Relaxed structures: I41/amd YSi2(001) on F-43m TiCoSb(110)

3 cells of YSi2(001) on 2 of TiCoSb(110), with [010] along [1-10]; the film is strained by +4.5% and −1.5% in the plane and −2.0% along its normal. The learned potential PET-MAD placed the film on the substrate, for up to three pairs of terminations. DFT then relaxed up to 6 Å on each side of the interface, with the rest of the substrate held and the rest of the film rigid, and the same atoms of each slab alone.

The interface (22 Co, 22 Sb, 24 Si, 22 Ti and 12 Y atoms), relaxed in r2SCAN+rVV10:
102
Lattice="4.1292 0 0 0 11.679 0 0 0 50.4" pbc="T T F"
Sb 4.126 2.806 7.46
Sb 4.126 8.646 7.46
Co 2.061 4.296 7.806
Ti 4.128 5.751 7.773
Co 2.061 10.136 7.806
Ti 4.128 11.59 7.773
Ti 2.066 2.919 9.618
Ti 2.066 8.759 9.618
Co 4.126 1.406 9.687
Sb 2.063 5.836 9.734
Co 4.126 7.245 9.687
Sb 2.063 11.675 9.734
Sb 4.128 2.91 11.725
Sb 4.128 8.75 11.725
Co 2.063 4.369 11.776
Ti 0.001 5.83 11.764
Co 2.063 10.209 11.776
Ti 0.001 11.67 11.764
Sb 2.065 0 13.8
Co 0 1.46 13.8
Ti 2.065 2.92 13.8
Sb 2.065 5.84 13.8
Co 0 7.299 13.8
Ti 2.065 8.759 13.8
Ti 0 0 15.865
Sb 0 2.92 15.865
Co 2.065 4.38 15.865
Ti 0 5.84 15.865
Sb 0 8.759 15.865
Co 2.065 10.219 15.865
Sb 2.065 0 17.93
Co 0 1.46 17.93
Ti 2.065 2.92 17.93
Sb 2.065 5.84 17.93
Co 0 7.299 17.93
Ti 2.065 8.759 17.93
Ti 0 0 19.994
Sb 0 2.92 19.994
Co 2.065 4.38 19.994
Ti 0 5.84 19.994
Sb 0 8.759 19.994
Co 2.065 10.219 19.994
Sb 2.065 0 22.059
Co 0 1.46 22.059
Ti 2.065 2.92 22.059
Sb 2.065 5.84 22.059
Co 0 7.299 22.059
Ti 2.065 8.759 22.059
Ti 4.128 0.007 24.103
Sb 0.001 2.928 24.128
Co 2.065 4.383 24.143
Ti 0.001 5.834 24.134
Sb 4.127 8.755 24.109
Co 2.063 10.216 24.101
Sb 2.062 0.027 26.12
Ti 2.059 8.743 26.137
Co 4.127 1.478 26.18
Ti 2.067 2.937 26.23
Sb 2.068 5.826 26.223
Co 0 7.262 26.162
Co 2.017 10.215 28.108
Sb 4.124 8.704 28.205
Ti 4.123 11.668 28.235
Sb 0.004 2.895 28.305
Co 2.074 4.446 28.344
Ti 0.017 5.848 28.348
Si 2.08 0.374 29.672
Si 2.095 5.988 29.997
Si 2.406 9.75 30.219
Y 0.048 4.008 31.27
Y 0.065 7.782 31.331
Y 0.041 0.021 31.653
Si 2.106 2.034 32.15
Si 2.124 5.832 32.392
Si 2.055 9.784 32.511
Si 2.106 0.145 33.717
Si 2.109 3.879 33.671
Si 2.124 7.797 33.686
Y 0.045 5.874 34.82
Y 0.036 2.032 34.86
Y 0.031 9.793 34.874
Si 2.096 0.066 35.991
Si 2.096 3.959 35.991
Si 2.096 7.852 35.991
Si 0.032 0.067 37.124
Si 0.032 3.96 37.124
Si 0.032 7.853 37.124
Y 2.094 2.011 38.283
Y 2.094 5.904 38.283
Y 2.094 9.797 38.283
Si 0.031 0.064 39.42
Si 0.031 3.957 39.42
Si 0.031 7.85 39.42
Si 0.034 2.011 40.692
Si 0.034 5.904 40.692
Si 0.034 9.797 40.692
Y 2.099 0.066 41.853
Y 2.099 3.959 41.853
Y 2.099 7.852 41.853
Si 0.033 2.008 42.971
Si 0.033 5.901 42.971
Si 0.033 9.794 42.971

The strained slab of I41/amd YSi2(001) alone (24 Si and 12 Y atoms), relaxed in r2SCAN+rVV10:
36
Lattice="4.1292 0 0 0 11.679 0 0 0 25.92" pbc="T T F"
Si 2.108 2.015 6.593
Si 2.108 5.908 6.593
Si 2.108 9.801 6.593
Y 0.044 0.068 7.709
Y 0.044 3.961 7.709
Y 0.044 7.854 7.709
Si 2.108 2.015 8.85
Si 2.108 5.908 8.85
Si 2.108 9.8 8.85
Si 2.109 0.068 10.118
Si 2.109 3.961 10.118
Si 2.109 7.854 10.118
Y 0.044 2.015 11.286
Y 0.044 5.908 11.286
Y 0.044 9.801 11.286
Si 2.108 0.068 12.392
Si 2.108 3.961 12.392
Si 2.108 7.854 12.392
Si 0.044 0.069 13.525
Si 0.044 3.962 13.525
Si 0.044 7.855 13.525
Y 2.106 2.013 14.684
Y 2.106 5.906 14.684
Y 2.106 9.799 14.684
Si 0.043 0.066 15.821
Si 0.043 3.959 15.821
Si 0.043 7.852 15.821
Si 0.046 2.013 17.093
Si 0.046 5.906 17.093
Si 0.046 9.799 17.093
Y 2.111 0.068 18.254
Y 2.111 3.961 18.254
Y 2.111 7.854 18.254
Si 0.045 2.01 19.372
Si 0.045 5.903 19.372
Si 0.045 9.796 19.372
